Relaxed structures from a DFT study of Mo on Si's site at the Si core of the basal 90° Shockley partial in SiC (P63mc)

They can include metastable forms and reference structures, such as a clean host or a free molecule. Learned potentials proposed many of the starting structures, and made any amorphous part.

The defect in the dipole's cell (C448MoSi447, net moment 2 μB), relaxed in r2SCAN:
896
Lattice="19.5527 -20.1928 -1.5565 17.7566 20.1928 1.5522 0 0 12.3107" pbc="T T T"
Si 8.975 -2.385 -0.185
C 8.89 -5.502 -0.063
C 17.585 -17.965 -0.014
Si 19.376 -17.342 -0.008
C 19.458 -15.449 -0.01
Si 15.941 -14.795 -0.012
Si 21.246 -14.823 -0.011
C 15.972 -12.904 -0.012
C 21.285 -12.92 -0.013
Si 14.209 -12.269 -0.012
Si 19.514 -12.287 -0.012
Si 24.854 -12.31 -0.02
C 14.206 -10.397 -0.014
C 19.521 -10.395 -0.011
C 24.866 -10.398 -0.014
Si 12.429 -9.788 -0.013
Si 17.743 -9.764 -0.011
Si 23.084 -9.755 -0.012
Si 28.433 -9.762 -0.016
C 12.412 -7.914 -0.019
C 17.721 -7.872 -0.01
C 23.076 -7.845 -0.01
C 28.442 -7.833 -0.009
Si 8.882 -7.351 -0.035
Si 14.171 -7.281 -0.012
Si 19.49 -7.24 -0.009
Si 24.858 -7.199 -0.009
Si 30.236 -7.209 -0.018
C 14.13 -5.404 -0.009
C 19.437 -5.35 -0.008
C 24.829 -5.287 -0.004
C 30.263 -5.293 -0.022
Si 10.645 -4.886 -0.019
Si 5.409 -4.811 -0.021
Si 15.875 -4.747 -0.007
Si 21.202 -4.706 -0.009
Si 32.086 -4.697 -0.012
Si 26.619 -4.621 0.029
C 10.653 -3.055 -0.009
C 5.492 -2.925 -0.019
C 15.774 -2.856 0
C 21.086 -2.81 -0.011
C 32.171 -2.795 -0.018
Si 13.989 -2.253 0.003
Si 3.791 -2.238 0.011
Si 19.266 -2.197 -0.006
Si 24.641 -2.115 0.011
Si 30.383 -2.128 -0.04
C 13.784 -0.366 0.027
C 19.055 -0.312 -0.003
C 36.014 -0.305 -0.005
C 26.563 -2.687 0.089
C 4.057 -0.345 0.071
Si 5.934 0.244 0.123
Si 11.991 0.229 0.071
Si 27.167 0.541 0.368
Si 9.406 0.205 1.201
C 8.073 -3.027 1.362
Si 25.074 0.543 1.4
C 8.968 2.096 1.413
C 30.148 2.213 1.438
C 20.236 -17.98 1.533
C 22.122 -15.465 1.529
C 16.809 -15.432 1.528
Si 23.922 -14.851 1.522
Si 18.587 -14.808 1.527
C 13.336 -12.866 1.529
C 18.625 -12.911 1.527
C 23.955 -12.939 1.521
Si 16.858 -12.28 1.527
Si 22.18 -12.295 1.525
C 11.548 -10.409 1.527
C 16.86 -10.397 1.527
C 22.191 -10.394 1.527
C 27.54 -10.409 1.522
Si 9.772 -9.804 1.524
Si 15.085 -9.774 1.527
Si 20.409 -9.761 1.528
Si 25.761 -9.755 1.525
C 9.764 -7.94 1.511
C 15.063 -7.891 1.526
C 20.392 -7.861 1.529
C 25.762 -7.832 1.529
Si 11.529 -7.323 1.526
Si 16.824 -7.255 1.529
Si 22.168 -7.225 1.529
Si 27.549 -7.19 1.534
C 6.257 -5.454 1.516
C 11.509 -5.462 1.529
C 16.773 -5.37 1.532
C 22.119 -5.33 1.531
C 27.558 -5.27 1.546
Si 8.03 -4.875 1.457
Si 13.242 -4.786 1.529
Si 18.527 -4.725 1.531
Si 23.893 -4.675 1.533
Si 29.387 -4.661 1.532
C 2.89 -2.871 1.541
C 13.168 -2.895 1.541
C 18.412 -2.832 1.534
C 23.776 -2.78 1.535
C 29.459 -2.765 1.53
Si 6.374 -2.357 1.526
Si 11.396 -2.31 1.526
Si 16.61 -2.216 1.541
Si 21.939 -2.174 1.532
Si 33.12 -2.178 1.526
C 21.692 -0.291 1.53
C 33.361 -0.283 1.5
Si 19.892 0.329 1.54
Si 35.164 0.336 1.524
Si 29.941 0.353 1.495
C 14.38 2.178 1.549
C 19.718 2.221 1.541
C 24.868 2.391 1.531
Si 5.184 2.797 1.544
Si 10.752 2.757 1.515
Si 16.151 2.822 1.545
Si 21.461 2.866 1.537
Si 31.88 2.888 1.527
C 5.25 4.698 1.535
C 10.688 4.66 1.53
C 16.065 4.712 1.542
C 21.391 4.751 1.544
C 31.922 4.778 1.542
Si 7.057 5.308 1.508
Si 12.469 5.315 1.539
Si 17.835 5.355 1.542
Si 23.142 5.406 1.549
Si 28.417 5.475 1.54
C 7.078 7.23 1.526
C 12.443 7.226 1.54
C 17.796 7.251 1.543
C 23.116 7.285 1.547
C 28.418 7.34 1.533
Si 10.654 7.853 1.537
Si 16.012 7.869 1.542
Si 21.339 7.889 1.544
Si 26.645 7.924 1.546
C 10.658 9.771 1.541
C 16.006 9.764 1.543
C 21.327 9.766 1.542
C 26.64 9.783 1.538
Si 14.229 10.4 1.543
Si 19.557 10.397 1.543
Si 24.865 10.387 1.54
C 14.252 12.306 1.546
C 19.571 12.287 1.544
C 24.865 12.254 1.535
Si 16.041 12.928 1.546
Si 21.347 12.9 1.542
C 16.098 14.822 1.549
C 21.39 14.781 1.543
Si 17.893 15.449 1.549
Si 27.663 -2.099 1.601
C 11.155 -0.421 1.592
C 1.347 -0.317 1.551
C 16.391 -0.331 1.558
Si 3.154 0.303 1.568
Si 14.569 0.285 1.583
C 3.357 2.195 1.551
Si 26.612 3.005 1.571
C 26.655 4.857 1.568
C 18.007 17.345 1.555
Si 16.259 17.993 1.552
C 28.162 -0.249 1.719
C 6.746 -0.522 1.758
C 8.278 -0.526 2.471
Si 8.809 -2.357 2.905
Si 8.882 -7.338 3.045
C 8.879 -5.478 3.02
Si 10.618 -4.83 3.049
Si 24.685 -2.118 3.043
C 30.818 -0.261 3.016
C 24.415 -0.233 3.001
Si 22.553 0.362 3.049
Si 7.943 2.719 2.971
C 7.955 4.642 3.026
C 17.582 -17.964 3.067
Si 19.373 -17.341 3.069
C 19.456 -15.447 3.067
Si 15.956 -14.778 3.07
Si 21.244 -14.822 3.066
C 15.98 -12.894 3.069
C 21.284 -12.92 3.065
Si 14.212 -12.271 3.07
Si 19.512 -12.287 3.067
Si 24.856 -12.311 3.058
C 14.208 -10.399 3.069
C 19.521 -10.395 3.067
C 24.867 -10.399 3.063
Si 12.432 -9.792 3.065
Si 17.742 -9.766 3.067
Si 23.085 -9.756 3.066
Si 28.433 -9.761 3.064
C 12.418 -7.924 3.06
C 17.72 -7.873 3.068
C 23.077 -7.845 3.068
C 28.442 -7.832 3.073
Si 14.173 -7.282 3.064
Si 19.489 -7.241 3.068
Si 24.859 -7.2 3.068
Si 30.236 -7.209 3.075
C 14.133 -5.405 3.064
C 19.435 -5.351 3.07
C 24.833 -5.289 3.068
C 30.265 -5.294 3.083
Si 5.41 -4.817 3.065
Si 15.874 -4.746 3.07
Si 21.2 -4.707 3.07
Si 32.091 -4.703 3.074
Si 26.623 -4.622 3.075
C 5.497 -2.939 3.073
C 10.576 -2.936 3.056
C 15.77 -2.852 3.077
C 21.08 -2.815 3.07
C 32.187 -2.809 3.079
C 26.575 -2.688 3.078
Si 3.786 -2.247 3.08
Si 13.98 -2.247 3.085
Si 19.263 -2.199 3.074
Si 30.417 -2.123 3.071
C 13.699 -0.365 3.139
C 3.974 -0.349 3.11
C 19.045 -0.315 3.072
C 36.003 -0.302 3.075
Si 5.767 0.241 3.146
Si 0.506 0.321 3.094
Si 17.245 0.311 3.085
Si 32.564 0.358 3.053
C 6.07 2.132 3.067
C 11.661 2.12 3.086
C 17.067 2.204 3.081
C 22.343 2.248 3.081
C 27.333 2.323 3.129
C 32.713 2.255 3.079
Si 2.491 2.831 3.093
Si 13.452 2.782 3.089
Si 18.82 2.844 3.078
Si 24.057 2.931 3.099
Mo 29.257 2.928 3.114
Si 34.492 2.871 3.077
C 13.376 4.681 3.08
C 18.738 4.731 3.08
C 24.026 4.803 3.1
C 29.294 4.963 3.087
Si 9.759 5.279 3.064
Si 15.155 5.335 3.082
Si 20.497 5.375 3.082
Si 25.778 5.449 3.107
Si 31.079 5.452 3.082
C 9.758 7.208 3.075
C 15.121 7.238 3.081
C 20.461 7.263 3.082
C 25.768 7.316 3.091
Si 7.978 7.863 3.069
Si 13.332 7.859 3.081
Si 18.681 7.879 3.081
Si 23.991 7.906 3.086
Si 29.308 7.917 3.083
C 13.332 9.766 3.083
C 18.671 9.765 3.082
C 23.981 9.773 3.08
Si 11.553 10.417 3.081
Si 16.898 10.399 3.082
Si 22.209 10.392 3.081
C 11.569 12.34 3.084
C 16.919 12.297 3.084
C 22.216 12.272 3.08
Si 13.368 12.947 3.084
Si 18.7 12.918 3.084
Si 23.989 12.871 3.074
C 13.414 14.846 3.085
C 18.755 14.808 3.087
Si 20.54 15.428 3.085
Si 15.224 15.465 3.087
C 15.331 17.364 3.088
Si 18.913 17.979 3.095
Si 11.82 0.22 3.187
Si 27.852 0.569 3.41
Si 8.34 0.214 4.293
C 8.058 -3.006 4.496
Si 29.988 0.538 4.477
C 8.796 2.082 4.502
C 20.236 -17.978 4.607
C 22.122 -15.463 4.604
C 16.811 -15.434 4.608
Si 18.588 -14.808 4.609
Si 23.921 -14.849 4.597
C 13.321 -12.887 4.607
C 18.625 -12.912 4.607
C 23.955 -12.938 4.597
Si 16.859 -12.28 4.608
Si 22.18 -12.294 4.602
C 11.55 -10.404 4.606
C 16.861 -10.396 4.608
C 22.192 -10.394 4.604
C 27.539 -10.41 4.599
Si 9.772 -9.805 4.599
Si 15.085 -9.772 4.607
Si 20.41 -9.76 4.606
Si 25.761 -9.754 4.603
C 9.765 -7.942 4.584
C 15.063 -7.888 4.605
C 20.393 -7.859 4.607
C 25.761 -7.831 4.607
Si 11.529 -7.321 4.59
Si 16.824 -7.255 4.607
Si 22.17 -7.222 4.607
Si 27.545 -7.181 4.612
C 6.257 -5.46 4.597
C 11.508 -5.456 4.582
C 16.772 -5.37 4.609
C 22.126 -5.325 4.608
C 27.535 -5.247 4.625
Si 8.021 -4.867 4.556
Si 13.248 -4.797 4.603
Si 18.526 -4.726 4.609
Si 23.904 -4.668 4.606
Si 29.341 -4.611 4.609
C 2.893 -2.865 4.621
C 13.182 -2.917 4.613
C 18.411 -2.833 4.612
C 23.811 -2.765 4.597
C 29.341 -2.64 4.606
Si 11.415 -2.363 4.626
Si 6.378 -2.298 4.609
Si 16.611 -2.216 4.617
Si 21.95 -2.172 4.602
Si 33.13 -2.178 4.61
C 1.362 -0.317 4.641
C 16.404 -0.331 4.623
C 21.693 -0.292 4.579
C 33.362 -0.284 4.607
Si 14.595 0.287 4.64
Si 19.89 0.328 4.601
Si 35.162 0.337 4.618
Si 25.125 0.391 4.6
C 3.371 2.189 4.635
C 14.396 2.18 4.623
C 19.714 2.22 4.616
C 24.921 2.285 4.649
Si 10.683 2.684 4.598
Si 5.204 2.783 4.628
Si 16.158 2.825 4.62
Si 21.454 2.866 4.618
Si 31.937 2.943 4.643
C 10.654 4.619 4.61
C 5.258 4.688 4.615
C 16.07 4.714 4.619
C 21.389 4.752 4.621
C 31.946 4.814 4.622
Si 7.064 5.295 4.588
Si 12.451 5.295 4.616
Si 17.838 5.357 4.619
Si 23.135 5.418 4.627
Si 28.416 5.467 4.647
C 7.081 7.222 4.604
C 12.435 7.215 4.617
C 17.798 7.252 4.62
C 23.112 7.293 4.624
C 28.418 7.335 4.635
Si 10.652 7.854 4.614
Si 16.013 7.87 4.62
Si 21.337 7.892 4.621
Si 26.646 7.923 4.629
C 10.658 9.771 4.618
C 16.007 9.765 4.621
C 21.326 9.768 4.62
C 26.64 9.781 4.617
Si 14.23 10.403 4.62
Si 19.556 10.397 4.621
Si 24.866 10.389 4.617
C 14.252 12.309 4.623
C 19.571 12.287 4.622
C 24.866 12.258 4.612
Si 16.041 12.929 4.623
Si 21.346 12.899 4.62
C 16.097 14.824 4.625
C 21.389 14.78 4.621
Si 17.893 15.451 4.626
C 18.006 17.349 4.632
Si 16.255 17.994 4.63
Si 27.387 -2.071 4.675
C 6.595 -0.402 4.688
Si 3.182 0.298 4.667
Si 26.624 2.978 4.694
C 26.655 4.838 4.652
C 11.025 -0.534 4.836
C 26.92 -0.235 4.803
C 30.233 2.341 4.776
C 9.483 -0.554 5.513
Si 8.975 -2.385 5.97
C 17.596 -17.967 6.148
Si 19.381 -17.342 6.15
C 19.46 -15.449 6.146
Si 15.941 -14.796 6.146
Si 21.247 -14.823 6.145
C 15.971 -12.905 6.145
C 21.286 -12.92 6.143
Si 14.206 -12.274 6.145
Si 19.514 -12.287 6.144
Si 24.854 -12.31 6.135
C 14.205 -10.4 6.144
C 19.522 -10.395 6.144
C 24.866 -10.398 6.141
Si 12.43 -9.787 6.143
Si 17.743 -9.764 6.145
Si 23.084 -9.755 6.143
Si 28.433 -9.762 6.139
C 12.412 -7.913 6.137
C 17.721 -7.872 6.145
C 23.076 -7.845 6.146
C 28.442 -7.833 6.146
Si 8.883 -7.351 6.121
Si 14.172 -7.281 6.144
Si 19.49 -7.24 6.146
Si 24.858 -7.199 6.146
Si 30.235 -7.209 6.138
C 8.89 -5.502 6.092
C 14.13 -5.404 6.147
C 19.437 -5.35 6.147
C 30.262 -5.293 6.135
Si 10.645 -4.886 6.136
Si 5.409 -4.811 6.134
Si 15.875 -4.747 6.149
Si 21.202 -4.706 6.146
Si 32.084 -4.695 6.144
C 10.653 -3.055 6.146
C 5.492 -2.925 6.136
C 21.086 -2.811 6.143
C 32.167 -2.79 6.14
Si 19.266 -2.197 6.149
Si 30.376 -2.122 6.131
C 24.239 -0.263 6.102
C 36.014 -0.304 6.149
C 30.636 -0.237 6.086
Si 22.49 0.351 6.128
Si 32.501 0.37 6.127
C 11.688 2.121 6.141
Si 7.954 2.723 6.09
C 7.959 4.645 6.125
Si 9.759 5.283 6.144
Si 7.978 7.863 6.146
C 24.829 -5.287 6.151
Si 26.619 -4.621 6.186
C 15.774 -2.856 6.156
C 26.566 -2.687 6.246
Si 13.989 -2.253 6.158
Si 3.792 -2.237 6.166
Si 24.643 -2.117 6.167
C 13.784 -0.366 6.182
C 4.057 -0.345 6.226
C 19.054 -0.312 6.152
Si 11.991 0.229 6.226
Si 0.503 0.323 6.167
Si 17.24 0.311 6.165
C 6.101 2.141 6.183
C 17.064 2.204 6.162
C 22.33 2.246 6.157
C 32.734 2.253 6.176
C 27.512 2.356 6.227
Si 2.489 2.834 6.167
Si 13.463 2.794 6.152
Si 18.82 2.841 6.159
Si 24.044 2.937 6.165
Si 29.272 2.949 6.223
Si 34.503 2.867 6.168
C 13.38 4.688 6.155
C 18.737 4.729 6.159
C 24.02 4.806 6.162
C 29.29 4.823 6.176
Si 15.158 5.338 6.156
Si 20.496 5.374 6.16
Si 25.774 5.447 6.184
Si 31.063 5.427 6.162
C 9.759 7.21 6.152
C 15.123 7.24 6.157
C 20.46 7.263 6.16
C 25.764 7.314 6.169
Si 13.333 7.858 6.155
Si 18.681 7.879 6.16
Si 23.989 7.906 6.164
Si 29.309 7.928 6.165
C 13.333 9.763 6.158
C 18.671 9.765 6.16
C 23.981 9.773 6.157
Si 11.555 10.412 6.158
Si 16.898 10.399 6.16
Si 22.209 10.392 6.158
C 11.575 12.329 6.162
C 16.919 12.297 6.162
C 22.216 12.271 6.158
Si 13.37 12.945 6.164
Si 18.7 12.919 6.161
Si 23.99 12.868 6.153
C 13.42 14.844 6.167
C 18.754 14.809 6.164
Si 20.54 15.431 6.163
Si 15.227 15.464 6.166
C 15.337 17.363 6.169
Si 18.915 17.98 6.175
Si 5.934 0.244 6.278
Si 27.175 0.537 6.531
Si 9.406 0.205 7.357
C 8.073 -3.027 7.518
Si 8.03 -4.875 7.612
Si 25.078 0.535 7.559
C 8.968 2.096 7.568
C 20.242 -17.98 7.69
C 22.123 -15.465 7.685
C 16.809 -15.433 7.683
Si 23.922 -14.85 7.677
Si 18.587 -14.808 7.683
C 13.325 -12.882 7.684
C 18.624 -12.912 7.682
C 23.955 -12.939 7.677
Si 16.857 -12.281 7.683
Si 22.18 -12.295 7.681
C 11.549 -10.408 7.682
C 16.861 -10.397 7.682
C 22.192 -10.394 7.682
C 27.54 -10.409 7.677
Si 9.772 -9.805 7.679
Si 15.085 -9.775 7.683
Si 20.409 -9.761 7.683
Si 25.761 -9.755 7.68
C 9.765 -7.94 7.667
C 15.064 -7.892 7.681
C 20.392 -7.861 7.685
C 25.762 -7.833 7.684
Si 11.53 -7.322 7.681
Si 16.825 -7.256 7.684
Si 22.168 -7.225 7.685
Si 27.549 -7.19 7.689
C 6.257 -5.455 7.671
C 11.509 -5.462 7.684
C 16.773 -5.37 7.687
C 22.119 -5.331 7.686
C 27.557 -5.271 7.702
Si 13.242 -4.785 7.685
Si 18.527 -4.726 7.687
Si 23.892 -4.676 7.688
Si 29.385 -4.662 7.689
C 2.891 -2.871 7.697
C 13.168 -2.895 7.697
C 18.412 -2.833 7.689
C 23.775 -2.782 7.69
C 29.454 -2.767 7.69
Si 6.374 -2.357 7.681
Si 11.396 -2.31 7.681
Si 16.61 -2.216 7.696
Si 21.938 -2.175 7.687
Si 33.12 -2.178 7.683
C 11.155 -0.42 7.747
C 1.348 -0.317 7.706
C 16.391 -0.331 7.713
C 21.692 -0.293 7.684
C 33.364 -0.286 7.656
Si 3.155 0.303 7.723
Si 14.569 0.285 7.738
Si 19.891 0.328 7.694
Si 35.167 0.335 7.68
Si 29.928 0.388 7.685
C 3.358 2.195 7.706
C 14.379 2.178 7.705
C 19.716 2.221 7.698
C 30.088 2.283 7.742
C 24.904 2.387 7.707
Si 5.185 2.797 7.699
Si 10.752 2.757 7.67
Si 16.15 2.822 7.7
Si 21.458 2.866 7.697
Si 31.866 2.891 7.706
C 5.251 4.698 7.691
C 10.687 4.66 7.686
C 16.065 4.712 7.697
C 21.39 4.751 7.701
C 26.661 4.849 7.73
C 31.922 4.778 7.7
Si 7.058 5.308 7.663
Si 12.468 5.315 7.694
Si 17.834 5.356 7.697
Si 23.14 5.407 7.707
Si 28.423 5.463 7.709
C 7.078 7.23 7.682
C 12.443 7.226 7.695
C 17.796 7.251 7.698
C 23.114 7.286 7.703
C 28.423 7.326 7.701
Si 10.654 7.853 7.692
Si 16.011 7.87 7.698
Si 21.338 7.889 7.699
Si 26.648 7.919 7.705
C 10.658 9.771 7.696
C 16.006 9.764 7.699
C 21.327 9.767 7.698
C 26.643 9.78 7.694
Si 14.229 10.4 7.699
Si 19.556 10.397 7.698
Si 24.866 10.386 7.695
C 14.252 12.306 7.702
C 19.572 12.287 7.699
C 24.865 12.253 7.69
Si 16.041 12.928 7.701
Si 21.347 12.9 7.697
C 16.097 14.822 7.704
C 21.39 14.781 7.698
Si 17.893 15.449 7.704
C 18.007 17.346 7.71
Si 16.259 17.993 7.707
Si 27.662 -2.096 7.764
Si 26.656 2.994 7.759
C 6.746 -0.522 7.914
C 28.157 -0.242 7.898
C 8.278 -0.526 8.627
Si 8.809 -2.357 9.061
Si 7.943 2.719 9.127
C 17.589 -17.966 9.219
Si 19.376 -17.341 9.224
C 19.456 -15.448 9.222
Si 15.951 -14.783 9.223
Si 21.244 -14.822 9.221
C 15.977 -12.897 9.223
C 21.284 -12.92 9.22
Si 14.208 -12.277 9.225
Si 19.512 -12.287 9.222
Si 24.856 -12.312 9.213
C 14.207 -10.403 9.222
C 19.521 -10.395 9.222
C 24.867 -10.399 9.219
Si 12.433 -9.791 9.22
Si 17.742 -9.766 9.222
Si 23.085 -9.756 9.221
Si 28.433 -9.762 9.219
C 12.419 -7.923 9.215
C 17.72 -7.873 9.223
C 23.077 -7.845 9.223
C 28.442 -7.833 9.229
Si 8.882 -7.338 9.201
Si 14.174 -7.282 9.218
Si 19.489 -7.241 9.224
Si 24.859 -7.2 9.223
Si 30.236 -7.21 9.23
C 8.879 -5.478 9.175
C 14.133 -5.405 9.219
C 19.435 -5.352 9.226
C 24.832 -5.29 9.224
C 30.264 -5.295 9.239
Si 5.41 -4.817 9.22
Si 10.618 -4.83 9.205
Si 15.874 -4.745 9.226
Si 21.199 -4.708 9.225
Si 32.09 -4.702 9.229
Si 26.622 -4.623 9.23
C 5.497 -2.939 9.228
C 10.575 -2.935 9.211
C 15.771 -2.852 9.233
C 21.079 -2.816 9.225
C 32.186 -2.808 9.234
C 26.571 -2.69 9.233
Si 3.787 -2.247 9.236
Si 13.98 -2.247 9.24
Si 19.263 -2.199 9.229
Si 24.682 -2.12 9.199
Si 30.415 -2.119 9.224
C 19.044 -0.315 9.227
C 30.825 -0.258 9.168
C 36.007 -0.305 9.23
C 24.408 -0.237 9.154
Si 0.509 0.321 9.249
Si 17.245 0.311 9.24
Si 22.551 0.36 9.203
Si 32.568 0.356 9.208
C 6.071 2.132 9.223
C 11.661 2.12 9.241
C 17.064 2.204 9.236
C 22.347 2.248 9.235
C 32.72 2.251 9.234
Si 2.494 2.831 9.249
Si 13.451 2.782 9.244
Si 18.817 2.844 9.233
Si 34.495 2.869 9.233
C 7.955 4.642 9.181
C 13.376 4.681 9.235
C 18.736 4.731 9.235
C 29.298 4.851 9.241
Si 9.759 5.279 9.22
Si 15.155 5.335 9.237
Si 20.494 5.376 9.237
Si 31.069 5.436 9.239
C 9.758 7.208 9.23
C 15.121 7.238 9.237
C 20.459 7.264 9.237
C 25.766 7.314 9.246
Si 7.978 7.863 9.224
Si 13.332 7.859 9.236
Si 18.68 7.879 9.236
Si 23.99 7.907 9.241
Si 29.309 7.921 9.239
C 13.332 9.766 9.238
C 18.671 9.766 9.237
C 23.982 9.773 9.235
Si 11.553 10.417 9.236
Si 16.898 10.399 9.237
Si 22.209 10.392 9.236
C 11.569 12.34 9.24
C 16.919 12.297 9.239
C 22.216 12.272 9.235
Si 13.368 12.948 9.239
Si 18.7 12.918 9.239
Si 23.99 12.87 9.229
C 13.414 14.847 9.24
C 18.755 14.808 9.242
Si 20.54 15.428 9.24
Si 15.224 15.465 9.242
C 15.332 17.363 9.244
Si 18.914 17.979 9.25
C 13.699 -0.365 9.295
C 3.974 -0.349 9.265
Si 5.768 0.241 9.301
Si 11.82 0.22 9.342
C 27.523 2.377 9.303
Si 24.063 2.931 9.255
Si 29.276 2.998 9.254
C 24.025 4.804 9.255
Si 25.777 5.448 9.262
Si 27.875 0.564 9.601
Si 8.34 0.214 10.448
Si 29.974 0.532 10.623
C 9.765 -7.942 10.739
Si 11.529 -7.321 10.745
C 11.508 -5.456 10.737
Si 8.021 -4.867 10.711
C 8.058 -3.006 10.651
C 21.691 -0.293 10.733
C 8.796 2.082 10.658
Si 7.065 5.295 10.743
C 20.236 -17.978 10.763
C 22.122 -15.464 10.759
C 16.809 -15.435 10.761
Si 18.587 -14.809 10.762
Si 23.921 -14.849 10.752
C 13.321 -12.888 10.764
C 18.625 -12.912 10.761
C 23.954 -12.938 10.752
Si 16.858 -12.281 10.762
Si 22.179 -12.295 10.758
C 11.55 -10.404 10.757
C 16.86 -10.397 10.762
C 22.192 -10.394 10.76
C 27.539 -10.411 10.755
Si 9.772 -9.805 10.754
Si 15.085 -9.772 10.76
Si 20.41 -9.76 10.761
Si 25.761 -9.754 10.758
C 15.063 -7.889 10.759
C 20.393 -7.859 10.762
C 25.761 -7.831 10.763
Si 16.824 -7.255 10.762
Si 22.17 -7.223 10.762
Si 27.544 -7.181 10.768
C 6.257 -5.46 10.752
C 16.772 -5.37 10.764
C 22.125 -5.325 10.763
C 27.534 -5.248 10.78
Si 13.248 -4.797 10.759
Si 18.526 -4.726 10.765
Si 23.903 -4.669 10.761
Si 29.339 -4.611 10.762
C 2.893 -2.865 10.777
C 13.182 -2.917 10.768
C 18.411 -2.833 10.768
C 23.809 -2.766 10.753
C 29.337 -2.642 10.756
Si 11.415 -2.363 10.781
Si 6.377 -2.298 10.764
Si 16.611 -2.217 10.772
Si 21.949 -2.173 10.757
Si 33.133 -2.18 10.763
Si 27.379 -2.066 10.828
C 6.595 -0.402 10.843
C 1.363 -0.318 10.797
C 16.404 -0.331 10.779
C 33.37 -0.288 10.759
Si 3.182 0.298 10.823
Si 14.594 0.287 10.795
Si 19.889 0.328 10.756
Si 35.166 0.335 10.771
Si 25.115 0.387 10.753
C 3.372 2.189 10.791
C 14.395 2.18 10.778
C 19.711 2.22 10.769
C 24.949 2.287 10.784
C 30.146 2.385 10.763
Si 10.683 2.684 10.754
Si 5.205 2.782 10.783
Si 16.158 2.825 10.776
Si 21.45 2.866 10.768
Si 31.898 2.934 10.771
Si 26.66 2.976 10.826
C 10.654 4.619 10.765
C 5.258 4.688 10.771
C 16.069 4.714 10.775
C 21.386 4.753 10.774
C 26.657 4.837 10.803
C 31.941 4.807 10.775
Si 12.451 5.295 10.771
Si 17.837 5.357 10.775
Si 23.133 5.421 10.779
Si 28.423 5.45 10.788
C 7.081 7.222 10.759
C 12.435 7.215 10.773
C 17.797 7.252 10.775
C 23.11 7.294 10.778
C 28.423 7.318 10.779
Si 10.652 7.854 10.769
Si 16.012 7.87 10.775
Si 21.335 7.893 10.776
Si 26.649 7.918 10.781
C 10.658 9.771 10.773
C 16.007 9.765 10.776
C 21.325 9.769 10.775
C 26.643 9.778 10.771
Si 14.23 10.403 10.776
Si 19.555 10.397 10.776
Si 24.867 10.387 10.772
C 14.252 12.309 10.778
C 19.571 12.287 10.777
C 24.867 12.257 10.767
Si 16.041 12.929 10.778
Si 21.346 12.899 10.775
C 16.097 14.823 10.78
C 21.389 14.78 10.777
Si 17.894 15.45 10.781
C 18.007 17.348 10.787
Si 16.257 17.992 10.785
C 11.025 -0.534 10.991
C 26.89 -0.233 10.953
C 9.483 -0.554 11.668
C 30.658 -0.251 12.211
Si 7.954 2.723 12.246
C 24.231 -0.261 12.258
Si 0.502 0.322 12.323
Si 17.24 0.311 12.321
Si 22.486 0.351 12.282
Si 32.504 0.365 12.273
C 6.101 2.141 12.339
C 11.688 2.121 12.297
C 17.064 2.204 12.317
C 22.327 2.246 12.299
C 32.724 2.251 12.297
Si 2.489 2.834 12.323
Si 13.463 2.794 12.308
Si 18.82 2.841 12.313
Si 24.041 2.939 12.296
Si 29.268 2.942 12.303
Si 34.496 2.866 12.308
C 7.959 4.645 12.281
C 13.381 4.688 12.311
C 18.737 4.729 12.314
C 24.018 4.808 12.309
C 29.291 4.818 12.324
Si 9.759 5.282 12.299
Si 15.158 5.338 12.312
Si 20.496 5.374 12.315
Si 31.062 5.425 12.316
Si 25.773 5.45 12.331
C 9.759 7.21 12.307
C 15.123 7.24 12.313
C 20.46 7.263 12.315
C 25.763 7.316 12.32
Si 7.978 7.862 12.302
Si 13.333 7.858 12.311
Si 18.681 7.879 12.315
Si 23.989 7.907 12.317
Si 29.309 7.927 12.313
C 13.334 9.763 12.313
C 18.671 9.765 12.315
C 23.981 9.773 12.312
Si 11.555 10.412 12.313
Si 16.898 10.398 12.315
Si 22.209 10.392 12.313
C 11.575 12.329 12.318
C 16.919 12.297 12.317
C 22.216 12.271 12.313
Si 13.37 12.944 12.318
Si 18.7 12.919 12.317
Si 23.99 12.868 12.308
C 13.42 14.843 12.321
C 18.755 14.809 12.319
Si 20.54 15.43 12.318
Si 15.228 15.463 12.321
C 15.34 17.36 12.324
Si 18.915 17.98 12.33
C 27.507 2.359 12.378
